Relaxed crystal structures

NbV2S4 (P21/m), relaxed in r2SCAN:
{"group": "P2_1/m", "cell": {"a": 9.375, "b": 3.443, "c": 9.337, "beta": 119}, "sites": [["Nb", "2e", 0.1175, 0.25, 0.4863], ["V", "2e", 0.3555, 0.25, 0.8724], ["V", "2e", 0.5142, 0.25, 0.6433], ["S", "2e", 0.6664, 0.25, 0.3297], ["S", "2e", 0.3125, 0.25, 0.359], ["S", "2e", 0.0485, 0.25, 0.7123], ["S", "2e", 0.6395, 0.25, 0.9488]]}

V9S11 (C2/m), relaxed in r2SCAN:
{"group": "C2/m", "cell": {"a": 22.655, "b": 3.598, "c": 9.194, "beta": 107.34}, "sites": [["V", "2a", 0, 0, 0], ["V", "4i", 0.9279, 0, 0.2342], ["V", "4i", 0.4328, 0, 0.5328], ["V", "4i", 0.3819, 0, 0.7931], ["V", "4i", 0.2981, 0, 0.4427], ["S", "2c", 0, 0, 0.5], ["S", "4i", 0.4933, 0, 0.8084], ["S", "4i", 0.8701, 0, 0.5899], ["S", "4i", 0.3646, 0, 0.2734], ["S", "4i", 0.8865, 0, 0.9629], ["S", "4i", 0.2674, 0, 0.6775]]}

V4S5 (C2/m), relaxed in r2SCAN:
{"group": "C2/m", "cell": {"a": 22.188, "b": 3.419, "c": 8.387, "beta": 96.87}, "sites": [["V", "2a", 0, 0, 0], ["V", "2d", 0, 0.5, 0.5], ["V", "4i", 0.9049, 0, 0.2314], ["V", "4i", 0.3084, 0, 0.9199], ["V", "4i", 0.3979, 0, 0.7094], ["S", "4i", 0.1988, 0, 0.8775], ["S", "4i", 0.8213, 0, 0.7154], ["S", "4i", 0.3909, 0, 0.4179], ["S", "4i", 0.4203, 0, 0.011], ["S", "4i", 0.0181, 0, 0.2975]]}

NaV8S10 (Pmm2), relaxed in r2SCAN:
{"group": "Pmm2", "cell": {"a": 3.489, "b": 15.556, "c": 6.087}, "sites": [["Na", "1b", 0, 0.5, 0.6756], ["V", "2g", 0, 0.095, 0.0002], ["V", "2h", 0.5, 0.0957, 0.5007], ["V", "2g", 0, 0.2869, 0.0042], ["V", "2h", 0.5, 0.2885, 0.4998], ["S", "1a", 0, 0, 0.3318], ["S", "1c", 0.5, 0, 0.8297], ["S", "2g", 0, 0.1862, 0.6664], ["S", "2h", 0.5, 0.186, 0.1708], ["S", "2g", 0, 0.369, 0.3336], ["S", "2h", 0.5, 0.3684, 0.8306]]}

NaV6S8 (P2), relaxed in r2SCAN:
{"group": "P2", "cell": {"a": 6.006, "b": 3.486, "c": 12.805, "beta": 100.53}, "sites": [["Na", "1a", 0, 0, 0], ["V", "1b", 0, 0.4555, 0.5], ["V", "1d", 0.5, 0.0002, 0.5], ["V", "2e", 0.1101, 0.4804, 0.7396], ["V", "2e", 0.4267, 0.0022, 0.2616], ["S", "2e", 0.1193, 0.9706, 0.3849], ["S", "2e", 0.201, 0.499, 0.165], ["S", "2e", 0.3015, 0.9877, 0.8477], ["S", "2e", 0.3733, 0.4942, 0.6137]]}

NaV8S10 (Pm), relaxed in r2SCAN:
{"group": "Pm", "cell": {"a": 5.971, "b": 3.562, "c": 15.617, "beta": 96.62}, "sites": [["Na", "1a", 0.8309, 0, 0.5006], ["V", "1a", 0.0312, 0, 0.0955], ["V", "1b", 0.5305, 0.5, 0.0962], ["V", "1a", 0.9703, 0, 0.904], ["V", "1b", 0.4779, 0.5, 0.9059], ["V", "1a", 0.0833, 0, 0.2888], ["V", "1b", 0.5818, 0.5, 0.289], ["V", "1a", 0.918, 0, 0.7173], ["V", "1b", 0.4044, 0.5, 0.7065], ["S", "1a", 0.3421, 0, 0.0011], ["S", "1b", 0.8432, 0.5, 0.0014], ["S", "1a", 0.722, 0, 0.1869], ["S", "1b", 0.2227, 0.5, 0.1875], ["S", "1a", 0.6032, 0, 0.813], ["S", "1b", 0.1126, 0.5, 0.8153], ["S", "1a", 0.4496, 0, 0.3698], ["S", "1b", 0.948, 0.5, 0.37], ["S", "1a", 0.2248, 0, 0.6281], ["S", "1b", 0.7254, 0.5, 0.632]]}

LuV6S8 (P2/m), relaxed in r2SCAN:
{"group": "P2/m", "cell": {"a": 6.164, "b": 3.569, "c": 11.998, "beta": 99.39}, "sites": [["Lu", "1f", 0, 0.5, 0.5], ["V", "1a", 0, 0, 0], ["V", "1e", 0.5, 0.5, 0], ["V", "2m", 0.0823, 0, 0.2482], ["V", "2n", 0.5753, 0.5, 0.2461], ["S", "2m", 0.3684, 0, 0.1202], ["S", "2n", 0.8737, 0.5, 0.1202], ["S", "2m", 0.7833, 0, 0.3619], ["S", "2n", 0.2826, 0.5, 0.3597]]}

YV6S8 (P2/m), relaxed in r2SCAN:
{"group": "P2/m", "cell": {"a": 6.166, "b": 3.591, "c": 12.112, "beta": 99.47}, "sites": [["Y", "1f", 0, 0.5, 0.5], ["V", "1a", 0, 0, 0], ["V", "1e", 0.5, 0.5, 0], ["V", "2m", 0.0835, 0, 0.2459], ["V", "2n", 0.5759, 0.5, 0.243], ["S", "2m", 0.3686, 0, 0.1186], ["S", "2n", 0.8747, 0.5, 0.1189], ["S", "2m", 0.7809, 0, 0.3565], ["S", "2n", 0.2844, 0.5, 0.3556]]}

LuV6S8 (P2/c), relaxed in r2SCAN:
{"group": "P2/c", "cell": {"a": 12.087, "b": 7.023, "c": 6.193, "beta": 99.79}, "sites": [["Lu", "2f", 0.5, 0.8443, 0.25], ["V", "2e", 0, 0.1355, 0.25], ["V", "2e", 0, 0.6358, 0.25], ["V", "4g", 0.2458, 0.137, 0.3322], ["V", "4g", 0.2457, 0.6332, 0.3293], ["S", "4g", 0.1213, 0.1167, 0.6204], ["S", "4g", 0.1206, 0.6171, 0.6202], ["S", "4g", 0.3628, 0.1159, 0.039], ["S", "4g", 0.3576, 0.6122, 0.0373]]}

LuV6S8 (P-3m1), relaxed in r2SCAN:
{"group": "P-3m1", "cell": {"a": 7.173, "c": 5.84}, "sites": [["Lu", "1a", 0, 0, 0], ["V", "3e", 0.5, 0, 0], ["V", "3f", 0.5, 0, 0.5], ["S", "2d", "1/3", "2/3", 0.7489], ["S", "6i", 0.1731, 0.8269, 0.2528]]}
